Relaxed point defects in Sn4ZrGa2O13 (P2/m)

Each is one defect in a periodic cell, named by the atoms that it adds and removes. Nearby atoms may have rearranged, and its site needn't be the most stable one. Unless it was free, the lattice is the bulk crystal's, which may come from another functional.

One interstitial Ga atom (Ga25O156Sn48Zr12, charge +1), loosely relaxed in r2SCAN:
241
Lattice="0 9.5423 0 -1.4825 0 10.5991 28.6238 0 0.1772" pbc="T T T"
Sn -0.001 1.592 0.005
Sn 0.001 4.772 0.004
Sn -0.001 7.952 0.005
O 6.964 0.004 0.051
O 21.697 3.18 0.165
O 21.697 6.36 0.165
O 21.695 9.541 0.166
Ga 9.658 0.064 0.459
O 26.616 1.59 0.598
O 26.617 4.772 0.598
O 26.616 7.952 0.598
Sn 25.33 0 0.817
O 12.483 1.565 0.761
Sn 25.33 3.181 0.817
O 12.497 4.772 0.773
Sn 25.33 6.361 0.817
O 12.488 7.973 0.761
O 24.033 1.59 1.035
O 24.034 4.771 1.034
O 24.033 7.952 1.035
O 0.241 0.001 1.299
O 0.241 3.182 1.299
O 0.241 6.362 1.299
O 3.629 0.002 1.404
Sn 22.031 1.59 1.441
O 3.613 3.185 1.403
O 17.658 3.189 1.441
Sn 22.033 4.771 1.441
O 3.612 6.36 1.403
O 17.659 6.351 1.441
Sn 22.031 7.95 1.441
O 17.668 9.539 1.433
Zr 16.327 1.593 1.514
O 14.944 3.168 1.548
Zr 16.29 4.771 1.523
Zr 16.325 7.944 1.515
O 14.943 6.37 1.55
O 14.962 9.541 1.554
O 8.507 1.565 1.946
O 8.511 4.773 1.905
O 8.503 7.983 1.942
O 20.028 1.591 1.988
Zr 12.932 3.177 2.017
O 20.033 4.769 1.988
Zr 12.932 6.366 2.021
O 20.029 7.947 1.988
Zr 12.985 9.538 2.041
Sn 7.165 3.192 2.082
Sn 7.167 6.354 2.08
Sn 7.059 -0.001 2.153
O 5.85 1.619 2.215
O 5.87 4.773 2.21
O 5.849 7.924 2.215
Ga 19.207 3.182 2.462
Ga 19.207 6.356 2.462
Ga 19.212 9.54 2.463
O 10.842 0.003 2.581
O 10.865 3.184 2.591
O 10.865 6.362 2.591
Sn 3.847 1.598 2.692
O 22.241 3.18 2.737
Sn 3.868 4.773 2.692
O 22.241 6.36 2.737
Sn 3.846 7.947 2.692
O 22.234 9.541 2.737
O 25.653 0 2.853
O 25.652 3.181 2.853
O 25.652 6.361 2.853
Ga 10.015 4.773 2.998
O 1.855 1.589 3.106
Ga 10.028 1.618 3.063
O 1.863 4.772 3.103
Ga 10.023 7.929 3.053
O 1.855 7.957 3.106
Sn 0.551 0.001 3.338
O 13.196 1.593 3.343
Sn 0.561 3.184 3.337
O 13.212 4.77 3.33
Sn 0.561 6.36 3.337
O 13.197 7.95 3.347
O 16.562 1.587 3.524
O 16.55 4.768 3.528
O 16.562 7.951 3.524
O 27.903 1.594 3.76
O 27.904 4.772 3.761
O 27.903 7.95 3.76
O 4.208 0.002 3.963
O 4.182 3.183 3.975
O 4.18 6.363 3.976
O 7.541 0.002 4.098
O 7.582 3.181 4.069
O 7.584 6.366 4.068
Sn 25.863 1.591 4.153
Sn 25.864 4.772 4.152
Sn 25.863 7.952 4.152
O 18.817 3.18 4.276
O 18.817 6.358 4.276
O 18.82 9.54 4.276
O 23.84 1.59 4.545
O 23.841 4.771 4.545
O 23.84 7.952 4.545
Ga 16.774 3.177 4.683
Ga 16.774 6.36 4.683
Ga 16.774 9.539 4.683
Sn 22.532 -0.001 4.794
Sn 22.532 3.18 4.794
O 9.77 4.772 4.842
Sn 22.532 6.361 4.794
O 9.767 1.591 4.871
O 9.768 7.953 4.866
O 21.226 1.59 4.972
O 21.226 4.77 4.973
O 21.226 7.951 4.972
O 14.901 -0.001 5.198
Ga 7.757 1.605 5.23
O 14.904 3.175 5.202
Ga 7.769 4.773 5.228
O 14.904 6.363 5.2
Ga 7.758 7.94 5.229
O 1.009 0.001 5.354
O 26.151 0 5.433
Sn 13.581 1.592 5.381
O 1.011 3.182 5.354
O 26.149 3.181 5.434
Sn 13.587 4.769 5.369
O 1.011 6.363 5.354
O 26.149 6.362 5.434
Sn 13.581 7.948 5.383
O 12.246 3.185 5.543
O 12.247 6.354 5.543
O 12.247 9.541 5.531
Ga 19.385 1.589 5.555
Ga 19.384 4.769 5.556
Ga 19.385 7.95 5.556
O 5.922 1.594 5.829
O 5.925 4.773 5.81
O 5.923 7.953 5.828
O 17.375 1.588 5.917
O 17.375 4.769 5.918
O 17.375 7.95 5.918
Sn 4.609 0.002 5.99
Sn 4.611 3.184 5.994
Sn 4.611 6.362 5.995
Ga 10.394 3.191 6.085
Ga 10.394 6.351 6.085
Ga 10.405 9.54 6.086
O 3.309 1.59 6.247
O 3.309 7.956 6.248
O 3.31 4.772 6.252
O 8.344 0.001 6.457
O 8.336 3.176 6.501
O 8.335 6.367 6.5
Sn 1.271 1.592 6.636
Sn 1.273 4.773 6.636
Sn 1.271 7.953 6.635
O 19.559 3.178 6.713
O 19.559 6.36 6.713
O 19.558 9.541 6.714
O 22.967 -0.001 6.813
O 22.968 3.18 6.813
O 22.968 6.361 6.813
O -0.757 1.591 7.034
O -0.756 4.772 7.034
O -0.757 7.952 7.034
O 10.623 1.593 7.221
O 10.576 4.77 7.243
O 10.619 7.946 7.222
O 13.921 1.587 7.417
O 13.946 4.769 7.405
O 13.925 7.951 7.416
Sn 26.572 0 7.452
Sn 26.572 3.181 7.452
Sn 26.572 6.362 7.452
O 25.284 1.59 7.693
O 25.284 4.771 7.693
O 25.284 7.952 7.693
Ga 17.169 1.59 7.763
Ga 17.165 4.769 7.764
Ga 17.168 7.946 7.763
O 1.513 0.001 7.935
O 1.515 3.181 7.934
O 1.515 6.364 7.934
O 4.936 0.002 8.055
Sn 23.269 1.59 8.097
O 4.926 3.183 8.052
Sn 23.269 4.771 8.097
O 4.927 6.364 8.053
Sn 23.269 7.951 8.097
O 16.297 3.178 8.157
O 16.296 6.359 8.157
Ga 7.945 9.54 8.229
O 16.304 9.539 8.154
Ga 7.97 3.18 8.32
Ga 7.966 6.363 8.32
O 21.275 1.589 8.57
O 21.274 4.77 8.569
O 21.274 7.951 8.57
Zr 14.265 3.185 8.717
Sn 19.982 3.18 8.705
Zr 14.262 6.354 8.719
Sn 19.982 6.36 8.705
Zr 14.28 9.539 8.722
Sn 19.982 9.541 8.705
O 7.139 1.581 8.802
O 7.141 4.771 8.799
O 7.138 7.962 8.802
O 18.642 1.589 8.884
O 18.642 4.769 8.881
O 18.642 7.95 8.883
O 9.55 -0.001 9.209
Zr 10.952 1.603 9.212
O 12.227 3.206 9.213
O 12.225 6.336 9.208
Zr 10.943 7.935 9.218
O 12.249 9.539 9.222
Sn 5.115 1.594 9.343
O 9.521 3.15 9.327
Sn 5.133 4.773 9.345
Zr 10.848 4.771 9.256
O 9.518 6.385 9.327
Sn 5.118 7.953 9.345
O 23.533 0 9.385
O 23.533 3.18 9.385
O 23.533 6.361 9.385
O 26.925 0.001 9.488
O 26.922 3.181 9.488
O 26.922 6.362 9.488
O 3.124 1.59 9.764
O 3.133 4.773 9.764
O 3.126 7.957 9.765
Sn 1.809 0.002 9.97
O 14.648 1.591 9.986
Sn 1.815 3.185 9.969
O 14.646 4.769 9.989
Sn 1.816 6.362 9.969
O 14.647 7.946 9.987
O 0.538 1.593 10.196
O 0.538 4.773 10.188
O 0.538 7.952 10.196
O 5.481 3.176 10.621
O 5.48 6.369 10.621

One interstitial Ga atom (Ga25O156Sn48Zr12, charge +2, atomic moments summing to 0.8 μB), loosely relaxed in r2SCAN:
241
Lattice="0 9.5423 0 -1.4825 0 10.5991 28.6238 0 0.1772" pbc="T T T"
O 21.687 0 0.176
O 21.689 3.181 0.174
O 21.689 6.361 0.174
O 26.623 1.59 0.586
O 26.625 4.772 0.587
O 26.623 7.953 0.586
Ga 9.453 9.541 0.609
Sn 25.336 0 0.81
O 12.498 1.588 0.821
Sn 25.338 3.181 0.81
O 12.523 4.771 0.825
Sn 25.338 6.361 0.81
O 12.499 7.952 0.82
O 24.033 1.59 1.032
O 24.034 4.771 1.029
O 24.033 7.952 1.032
O 0.261 0 1.271
O 0.26 3.18 1.272
O 0.26 6.363 1.272
O 3.687 0.001 1.357
Sn 22.035 1.592 1.446
O 3.652 3.185 1.354
Sn 22.038 4.771 1.446
O 3.652 6.358 1.354
Sn 22.036 7.951 1.446
O 17.666 0 1.483
O 17.65 3.196 1.482
O 17.65 6.347 1.482
O 14.957 -0.001 1.597
Zr 16.342 1.598 1.563
O 14.935 3.161 1.625
Zr 16.284 4.771 1.583
O 14.935 6.38 1.625
Zr 16.342 7.944 1.563
O 8.633 1.457 1.752
O 8.559 4.771 1.831
O 8.632 8.084 1.754
O 20.024 1.595 2.002
Sn 7.201 3.201 1.987
O 20.029 4.771 2.002
Sn 7.201 6.34 1.987
O 20.024 7.947 2.002
O 5.89 1.643 2.149
Zr 12.939 3.186 2.096
Zr 12.939 6.356 2.097
O 5.889 7.899 2.149
Zr 13.014 9.541 2.058
Sn 7.002 -0.001 2.156
O 5.911 4.77 2.186
O 10.735 0 2.312
Ga 19.236 0 2.5
Ga 19.221 3.186 2.494
Ga 19.221 6.356 2.494
Sn 3.842 1.6 2.642
O 10.856 3.186 2.601
Sn 3.88 4.771 2.643
O 10.856 6.356 2.601
Sn 3.842 7.943 2.643
O 22.216 0 2.745
O 22.227 3.181 2.743
O 22.227 6.361 2.743
O 25.65 0 2.844
O 25.646 3.181 2.844
O 25.646 6.361 2.844
Ga 9.999 4.771 3.011
O 1.863 1.583 3.075
Ga 10.032 1.621 3.06
O 1.878 4.772 3.067
Ga 10.032 7.921 3.06
O 1.863 7.961 3.075
Sn 0.544 0 3.309
Sn 0.565 3.185 3.307
Sn 0.565 6.358 3.307
O 13.099 1.56 3.409
O 13.166 4.771 3.414
O 13.099 7.982 3.41
O 16.522 1.589 3.569
O 16.514 4.771 3.578
O 16.522 7.954 3.569
O 27.905 1.596 3.737
O 27.909 4.771 3.738
O 27.905 7.946 3.737
O 4.292 0 3.89
O 4.218 3.176 3.915
O 4.218 6.365 3.915
O 7.653 0 4.038
O 7.733 3.129 3.952
O 7.733 6.413 3.952
Sn 25.863 1.591 4.141
Sn 25.866 4.772 4.14
Sn 25.863 7.951 4.141
O 18.796 0 4.302
O 18.79 3.182 4.3
O 18.79 6.36 4.3
O 23.835 1.59 4.542
O 23.837 4.772 4.543
O 23.835 7.953 4.542
Ga 16.763 0 4.725
Ga 16.758 3.179 4.729
Ga 16.758 6.364 4.729
Sn 22.529 0 4.8
Sn 22.531 3.182 4.799
Sn 22.531 6.361 4.799
O 9.825 1.556 4.875
O 9.793 4.771 4.861
O 9.825 7.985 4.875
O 21.214 1.591 4.979
O 21.214 4.771 4.977
O 21.214 7.951 4.979
O 14.875 0 5.234
Ga 7.787 1.601 5.214
O 14.867 3.178 5.235
Ga 7.802 4.771 5.165
O 14.868 6.364 5.235
Ga 7.788 7.942 5.214
O 1.024 0 5.318
O 1.033 3.182 5.32
O 1.032 6.361 5.32
O 26.156 0 5.417
Sn 13.564 1.588 5.436
O 26.154 3.181 5.419
Sn 13.554 4.771 5.446
O 26.154 6.361 5.419
Sn 13.564 7.954 5.436
O 12.23 0 5.639
Ga 19.381 1.592 5.58
O 12.219 3.171 5.635
Ga 19.38 4.772 5.577
O 12.219 6.371 5.635
Ga 19.381 7.952 5.58
O 5.965 4.772 5.693
O 5.954 1.594 5.753
O 5.955 7.95 5.753
Sn 4.626 0 5.931
Sn 4.625 3.183 5.927
Sn 4.626 6.36 5.928
O 17.35 1.59 5.957
O 17.349 4.772 5.957
O 17.35 7.953 5.957
Ga 10.39 0 6.133
Ga 10.373 3.184 6.132
Ga 10.373 6.359 6.132
O 3.335 1.584 6.196
O 3.339 4.771 6.206
O 3.335 7.958 6.196
O 8.326 0 6.453
O 8.338 3.173 6.455
O 8.338 6.369 6.455
Sn 1.282 1.59 6.596
Sn 1.286 4.771 6.602
Sn 1.282 7.953 6.597
O 19.54 0.001 6.731
O 19.539 3.182 6.73
O 19.539 6.361 6.73
O 22.959 0 6.814
O 22.96 3.181 6.814
O 22.96 6.362 6.814
O -0.744 1.592 7.014
O -0.741 4.772 7.016
O -0.744 7.952 7.014
O 10.464 1.55 7.339
O 10.524 4.771 7.299
O 10.463 7.992 7.339
Sn 26.579 0 7.433
Sn 26.58 3.181 7.434
Sn 26.58 6.362 7.434
O 13.897 1.593 7.467
O 13.903 4.771 7.469
O 13.898 7.949 7.468
O 25.288 1.59 7.68
O 25.288 4.771 7.68
O 25.288 7.952 7.68
Ga 17.147 1.586 7.805
Ga 17.155 4.772 7.803
Ga 17.147 7.957 7.805
O 1.555 0 7.893
O 1.559 3.175 7.894
O 1.559 6.367 7.894
O 4.998 0 8.009
O 4.967 3.18 7.977
O 4.969 6.364 7.978
Sn 23.274 1.591 8.094
Sn 23.274 4.772 8.094
Sn 23.274 7.952 8.094
Ga 7.938 -0.001 8.226
O 16.25 0 8.202
O 16.266 3.181 8.204
O 16.266 6.362 8.204
Ga 7.979 3.19 8.283
Ga 7.978 6.352 8.283
O 21.27 1.591 8.57
O 21.27 4.772 8.57
O 21.27 7.952 8.571
Sn 19.982 0 8.718
Sn 19.982 3.181 8.717
O 7.145 4.77 8.728
Sn 19.982 6.362 8.717
Zr 14.221 0 8.764
O 7.17 1.594 8.778
Zr 14.25 3.183 8.771
Zr 14.25 6.359 8.771
O 7.171 7.948 8.781
O 18.631 1.589 8.9
O 18.634 4.771 8.903
O 18.631 7.953 8.9
O 12.169 3.172 9.243
O 12.17 6.37 9.242
O 12.127 9.541 9.225
Sn 5.14 1.603 9.274
Zr 10.884 1.633 9.321
Sn 5.137 4.772 9.266
Zr 10.821 4.771 9.314
Sn 5.14 7.94 9.276
Zr 10.883 7.907 9.323
O 23.53 0 9.38
O 9.473 3.176 9.389
O 23.531 3.181 9.38
O 9.472 6.363 9.389
O 23.531 6.362 9.38
O 26.938 0.001 9.465
O 26.933 3.181 9.466
O 26.933 6.363 9.466
O 3.172 1.574 9.748
O 3.157 4.772 9.722
O 3.172 7.97 9.749
O 9.215 9.541 9.712
Sn 1.818 0 9.926
Sn 1.83 3.182 9.927
Sn 1.83 6.361 9.927
O 14.584 1.586 10.038
O 14.578 4.771 10.046
O 14.584 7.956 10.038
O 0.559 1.592 10.168
O 0.556 4.771 10.155
O 0.559 7.951 10.168
O 5.528 3.178 10.55
O 5.808 0.001 10.604
Sn -1.474 1.591 10.579
Sn -1.469 4.772 10.579
O 5.527 6.362 10.551
Sn -1.474 7.952 10.579

One interstitial Zr atom (Ga24O156Sn48Zr13, charge +4), loosely relaxed in r2SCAN:
241
Lattice="0 9.5423 0 -1.4825 0 10.5991 28.6238 0 0.1772" pbc="T T T"
Sn 0.015 1.589 0.017
Sn 0.011 4.771 0.016
Sn 0.011 7.95 0.016
O 21.668 0.002 0.21
O 21.667 3.179 0.209
O 21.683 6.362 0.221
O 26.601 1.589 0.599
O 26.593 4.779 0.602
O 26.593 7.943 0.603
O 12.544 1.592 0.747
O 12.535 4.777 0.732
O 12.533 7.949 0.732
Sn 25.356 3.184 0.853
Sn 25.323 6.361 0.858
Sn 25.354 9.537 0.853
O 24.028 1.59 1.08
O 23.996 4.757 1.095
O 23.996 7.962 1.094
O 17.695 0.164 1.26
O 17.703 3.026 1.26
O 0.205 3.181 1.309
O 0.209 6.361 1.308
O 0.206 9.54 1.309
O 3.631 3.181 1.389
Zr 16.32 4.8 1.449
O 3.63 6.361 1.389
O 17.683 6.362 1.398
Zr 16.321 7.924 1.446
O 3.631 9.541 1.388
Sn 22.072 1.59 1.47
O 14.898 3.312 1.476
Sn 22.018 4.776 1.502
O 15.009 6.363 1.508
Sn 22.017 7.948 1.503
O 14.896 9.411 1.477
O 19.85 1.59 1.686
O 8.505 1.591 1.846
Zr 15.805 1.589 1.766
O 8.518 4.772 1.864
O 19.954 4.771 1.949
O 8.518 7.952 1.864
Zr 12.8 3.211 2.001
Zr 12.901 6.363 2.003
O 19.952 7.958 1.952
Zr 12.798 9.515 2.001
Sn 7.153 3.183 2.053
Sn 7.16 6.362 2.056
Sn 7.153 9.54 2.054
O 5.882 1.59 2.224
O 5.885 4.773 2.226
O 5.885 7.95 2.226
Ga 19.217 3.198 2.516
Ga 19.194 6.363 2.502
Ga 19.204 9.528 2.514
O 10.854 0.015 2.626
O 10.856 3.168 2.626
O 10.893 6.363 2.586
Sn 3.871 1.59 2.678
Sn 3.871 4.771 2.678
Sn 3.871 7.951 2.678
O 22.018 0.029 2.797
O 22.005 3.151 2.798
O 22.075 6.362 2.813
O 25.597 0 2.886
O 25.6 3.18 2.885
O 25.589 6.36 2.886
Ga 9.909 1.592 3.01
Ga 9.961 4.79 2.993
Ga 9.961 7.935 2.993
O 1.858 1.59 3.083
O 1.858 4.771 3.085
O 1.858 7.951 3.085
O 13.579 1.592 3.182
Sn 0.574 3.181 3.34
O 13.252 4.776 3.302
Sn 0.572 6.361 3.341
O 13.25 7.951 3.302
Sn 0.573 9.541 3.341
O 16.637 1.592 3.516
O 16.688 4.726 3.458
O 16.693 8.001 3.454
O 27.897 1.589 3.77
O 27.894 4.77 3.769
O 27.893 7.951 3.769
O 4.189 -0.001 3.959
O 7.666 0.005 4.037
O 4.189 3.181 3.958
O 7.666 3.176 4.036
O 4.189 6.361 3.959
O 7.663 6.362 4.042
Sn 25.882 1.59 4.177
Sn 25.874 4.771 4.176
Sn 25.874 7.95 4.176
O 18.853 0.033 4.308
O 18.853 3.151 4.307
O 18.802 6.361 4.325
O 23.803 1.591 4.519
O 23.789 4.769 4.519
O 23.79 7.953 4.521
Ga 16.81 3.217 4.701
Ga 16.807 6.363 4.666
Ga 16.81 9.507 4.7
Sn 22.543 -0.001 4.848
Sn 22.541 3.181 4.848
O 9.829 4.774 4.841
O 9.83 7.951 4.841
O 9.818 1.591 4.854
Sn 22.518 6.361 4.857
O 21.22 1.589 5.052
O 21.189 4.755 5.072
O 14.963 6.364 5.13
O 21.19 7.968 5.072
Ga 7.768 1.591 5.214
O 14.969 3.195 5.183
Ga 7.776 4.769 5.207
Ga 7.776 7.955 5.207
O 14.969 9.53 5.182
Sn 13.657 1.592 5.304
Sn 13.61 4.773 5.323
Sn 13.609 7.953 5.323
O 1.004 -0.001 5.353
O 1.004 3.18 5.353
O 1.003 6.361 5.353
O 12.321 0.031 5.48
O 12.321 3.153 5.48
O 26.088 3.181 5.46
O 26.086 6.36 5.46
O 26.088 9.541 5.46
Ga 19.422 1.591 5.561
Ga 19.378 4.781 5.638
O 12.321 6.362 5.554
Ga 19.379 7.942 5.637
O 5.945 1.59 5.786
O 17.347 1.592 5.842
O 5.95 4.771 5.784
O 5.95 7.953 5.784
Ga 10.407 0.01 6.038
Sn 4.622 3.182 5.971
Ga 10.407 3.174 6.038
O 17.362 4.728 5.971
Sn 4.625 6.361 5.97
Ga 10.405 6.363 6.048
O 17.362 7.994 5.968
Sn 4.622 9.541 5.971
O 3.327 1.59 6.24
O 3.328 4.771 6.24
O 3.328 7.951 6.24
O 8.38 3.185 6.488
O 8.393 6.363 6.493
O 8.38 9.541 6.488
Sn 1.293 1.59 6.629
Sn 1.292 4.771 6.63
Sn 1.292 7.951 6.63
O 19.392 0.073 6.835
O 19.396 3.109 6.834
O 19.49 6.362 6.792
O 22.931 0.003 6.863
O 22.93 3.176 6.864
O 22.963 6.361 6.851
O -0.758 1.59 7.021
O -0.759 4.77 7.021
O -0.759 7.951 7.02
O 10.693 1.592 7.204
O 10.714 4.755 7.191
O 10.716 7.971 7.19
O 14.092 1.592 7.387
O 14.065 4.746 7.372
O 14.063 7.977 7.372
Sn 26.6 0 7.468
Sn 26.6 3.18 7.469
Sn 26.599 6.361 7.468
Ga 17.331 1.587 7.624
O 25.285 1.589 7.717
O 25.289 4.768 7.718
O 25.289 7.953 7.718
Ga 17.181 4.745 7.846
Ga 17.182 7.976 7.844
O 1.506 0 7.924
O 1.506 3.18 7.924
O 1.505 6.361 7.924
O 4.971 0 8.023
O 4.973 3.181 8.023
O 4.967 6.362 8.023
Sn 23.306 1.589 8.137
Sn 23.31 4.774 8.134
Sn 23.31 7.948 8.134
O 16.337 6.361 8.181
Ga 7.921 3.187 8.287
Ga 7.929 6.364 8.291
Ga 7.922 9.538 8.287
O 16.444 0.118 8.451
O 16.447 3.057 8.461
O 21.237 1.589 8.587
O 21.28 4.794 8.564
O 21.279 7.929 8.563
Zr 14.182 3.201 8.665
Zr 14.269 6.362 8.711
Zr 14.184 9.523 8.663
O 7.154 1.591 8.801
Sn 20.056 3.213 8.762
O 7.149 4.776 8.804
Sn 19.988 6.361 8.775
O 7.149 7.95 8.804
Sn 20.055 9.508 8.763
O 18.657 4.752 8.962
O 18.656 7.969 8.962
O 18.548 1.589 9.136
O 12.265 0.027 9.192
Zr 10.812 1.592 9.202
O 12.264 3.158 9.192
Zr 10.866 4.779 9.185
O 12.273 6.363 9.165
Zr 10.869 7.947 9.184
Sn 5.119 1.591 9.325
O 9.531 3.196 9.273
Sn 5.115 4.773 9.325
O 9.55 6.364 9.254
Sn 5.115 7.951 9.325
O 9.532 9.529 9.273
O 23.461 0.001 9.431
O 23.461 3.178 9.43
O 23.482 6.36 9.431
O 26.893 3.18 9.504
O 26.899 6.361 9.502
O 26.893 9.541 9.504
O 3.122 1.59 9.727
O 3.12 4.772 9.727
O 3.12 7.951 9.727
O 14.713 4.752 9.94
O 14.716 7.973 9.939
Sn 1.82 -0.001 9.958
Sn 1.82 3.18 9.959
Sn 1.817 6.361 9.959
O 14.81 1.592 10.107
O 0.536 1.589 10.187
O 0.534 4.769 10.187
O 0.534 7.952 10.187
Zr 16.852 1.599 10.472
O 5.457 3.183 10.599
O 5.457 6.362 10.601
O 5.457 9.541 10.599

One interstitial Sn atom (Ga24O156Sn49Zr12, charge +4), loosely relaxed in r2SCAN:
241
Lattice="0 9.5423 0 -1.4825 0 10.5991 28.6238 0 0.1772" pbc="T T T"
Sn 10.245 1.592 0.22
O 21.685 3.181 0.177
O 21.686 6.361 0.176
O 21.685 9.54 0.177
O 26.614 1.59 0.593
O 26.616 4.77 0.593
O 26.616 7.953 0.593
O 12.267 1.59 0.7
Sn 25.328 -0.001 0.814
Sn 25.328 3.181 0.814
O 12.436 4.757 0.836
Sn 25.331 6.361 0.814
O 12.438 7.964 0.837
O 24.026 1.59 1.038
O 24.028 4.771 1.038
O 24.028 7.951 1.038
O 0.266 0 1.268
O 3.697 0.005 1.343
O 0.266 3.181 1.268
O 3.697 3.176 1.343
O 0.258 6.362 1.271
O 3.66 6.362 1.343
Sn 22.031 1.589 1.449
Sn 22.034 4.771 1.449
Sn 22.034 7.95 1.449
O 17.624 3.195 1.504
O 17.604 6.36 1.521
O 17.624 9.524 1.503
O 14.887 0.028 1.578
O 8.739 1.591 1.597
Zr 16.342 1.589 1.58
O 14.887 3.148 1.577
Zr 16.28 4.775 1.599
O 14.882 6.359 1.61
Zr 16.28 7.944 1.599
O 8.511 4.764 1.829
O 8.51 7.96 1.83
O 20 1.589 1.986
Sn 7.114 3.235 2.005
O 20.005 4.773 1.985
Sn 7.169 6.362 2
O 20.005 7.946 1.984
Sn 7.114 9.488 2.006
Zr 12.965 3.211 2.123
Zr 12.891 6.36 2.077
Zr 12.965 9.511 2.124
O 5.961 1.59 2.162
O 5.874 4.799 2.194
O 5.874 7.925 2.194
O 10.765 0.054 2.45
O 10.764 3.125 2.447
Ga 19.23 3.184 2.495
Ga 19.221 6.359 2.49
Ga 19.23 9.535 2.495
Sn 3.859 1.591 2.633
Sn 3.845 4.775 2.637
O 10.823 6.361 2.628
Sn 3.845 7.949 2.637
O 22.193 3.18 2.747
O 22.201 6.36 2.747
O 22.193 9.541 2.747
O 25.644 0 2.849
O 25.645 3.181 2.849
O 25.646 6.361 2.848
Ga 9.973 4.759 2.974
Ga 9.973 7.964 2.974
O 1.877 1.591 3.06
Ga 9.966 1.59 3.148
O 1.869 4.769 3.06
O 1.869 7.956 3.06
Sn 0.557 0.002 3.303
Sn 0.557 3.18 3.303
Sn 0.555 6.362 3.305
O 13.079 1.59 3.394
O 13.116 4.755 3.412
O 13.116 7.966 3.412
O 16.466 1.589 3.579
O 16.442 4.752 3.592
O 16.443 7.966 3.592
O 27.914 1.59 3.746
O 27.914 4.77 3.748
O 27.914 7.953 3.748
O 4.244 0.008 3.902
O 7.732 0.064 3.935
O 7.732 3.117 3.935
O 4.244 3.174 3.902
O 4.198 6.362 3.919
O 7.65 6.362 3.991
Sn 25.862 1.59 4.142
Sn 25.863 4.771 4.142
Sn 25.863 7.952 4.142
O 18.774 3.182 4.295
O 18.758 6.36 4.289
O 18.773 9.538 4.295
O 23.832 1.59 4.54
O 23.831 4.772 4.541
O 23.831 7.951 4.541
Ga 16.748 0.006 4.747
Ga 16.748 3.171 4.747
Ga 16.749 6.359 4.738
Sn 22.534 3.181 4.8
O 9.769 4.738 4.84
Sn 22.53 6.361 4.801
O 9.769 7.984 4.841
Sn 22.534 9.54 4.8
O 9.788 1.59 4.925
O 21.215 1.59 4.981
O 21.207 4.77 4.984
O 21.207 7.951 4.983
Ga 7.761 4.782 5.144
Ga 7.761 7.941 5.144
Ga 7.73 1.591 5.188
O 14.835 6.36 5.241
O 1.06 0 5.313
O 14.835 0.027 5.305
O 1.06 3.181 5.313
O 14.835 3.151 5.306
O 1.061 6.362 5.314
O 26.16 0 5.418
O 26.16 3.181 5.418
O 26.161 6.361 5.418
Sn 13.501 1.589 5.477
Sn 13.544 4.77 5.459
Sn 13.544 7.95 5.459
Ga 19.399 1.589 5.567
O 12.181 3.194 5.593
Ga 19.384 4.767 5.573
Ga 19.384 7.953 5.573
O 12.181 9.527 5.593
O 5.935 1.591 5.733
O 5.956 4.758 5.715
O 12.181 6.36 5.658
O 5.956 7.966 5.715
Sn 4.608 0.002 5.924
O 17.339 1.589 5.932
Sn 4.608 3.18 5.924
O 17.325 4.771 5.944
Sn 4.623 6.362 5.918
O 17.325 7.949 5.944
Ga 10.339 3.217 6.077
Ga 10.336 6.362 6.136
Ga 10.339 9.506 6.077
O 3.345 1.591 6.24
O 3.355 4.767 6.237
O 3.356 7.957 6.237
O 8.29 0.036 6.456
O 8.289 3.146 6.455
O 8.34 6.362 6.469
Sn 1.269 1.591 6.596
Sn 1.276 4.771 6.597
Sn 1.276 7.952 6.597
O 19.509 0.003 6.735
O 19.509 3.176 6.735
O 19.508 6.361 6.731
O 22.962 -0.001 6.815
O 22.961 3.181 6.816
O 22.961 6.361 6.816
O -0.743 1.591 7.012
O -0.739 4.772 7.014
O -0.739 7.952 7.014
O 10.523 1.59 7.251
O 10.454 4.715 7.337
O 10.454 8.008 7.337
Sn 26.578 -0.001 7.433
Sn 26.578 3.182 7.433
Sn 26.58 6.361 7.432
O 13.893 4.77 7.481
O 13.893 7.949 7.482
O 13.579 1.588 7.594
O 25.295 1.59 7.684
O 25.295 4.772 7.683
O 25.294 7.951 7.682
Ga 17.238 1.589 7.775
Ga 17.189 4.787 7.791
Ga 17.189 7.933 7.791
O 1.565 0.001 7.886
O 1.565 3.18 7.886
O 1.573 6.362 7.885
O 5.111 0.031 7.982
O 5.111 3.152 7.982
O 5.041 6.362 7.966
Sn 23.282 1.59 8.095
Sn 23.282 4.771 8.095
Sn 23.282 7.951 8.095
O 16.296 0.012 8.159
Ga 7.92 3.207 8.238
O 16.295 3.165 8.158
O 16.261 6.36 8.199
Ga 7.92 9.518 8.238
Ga 7.946 6.362 8.289
O 21.275 1.59 8.562
O 21.273 4.772 8.56
O 21.273 7.95 8.56
Sn 20.003 3.182 8.722
Sn 19.997 6.361 8.72
Sn 20.003 9.539 8.722
Zr 14.346 3.207 8.78
O 7.174 4.769 8.814
Zr 14.252 6.36 8.773
O 7.175 7.955 8.814
Zr 14.346 9.513 8.78
O 18.652 1.589 8.923
O 18.639 4.77 8.907
O 18.639 7.95 8.907
Zr 11.321 1.59 9.012
O 7.277 1.591 9.063
Sn 5.067 1.591 9.31
O 12.241 3.304 9.309
Sn 5.118 4.776 9.274
Zr 10.827 4.805 9.338
O 12.137 6.361 9.264
Sn 5.118 7.949 9.274
Zr 10.826 7.917 9.339
O 12.241 9.417 9.31
O 23.529 -0.001 9.382
O 23.528 3.181 9.382
O 9.453 6.361 9.39
O 23.528 6.361 9.382
O 9.419 0.155 9.484
O 9.419 3.026 9.484
O 26.939 3.182 9.466
O 26.934 6.362 9.467
O 26.939 9.541 9.466
O 3.118 1.591 9.705
O 3.147 4.76 9.693
O 3.147 7.965 9.693
Sn 1.789 3.185 9.921
Sn 1.821 6.362 9.917
Sn 1.789 9.538 9.921
O 14.613 1.589 10.032
O 14.613 4.774 10.048
O 14.612 7.945 10.048
O 0.544 1.591 10.17
O 0.552 4.779 10.166
O 0.552 7.945 10.166
O 5.493 0.002 10.565
O 5.494 3.181 10.565
O 5.472 6.362 10.551
Sn 27.131 1.591 10.758
Sn 27.135 4.773 10.758
Sn 27.135 7.951 10.758
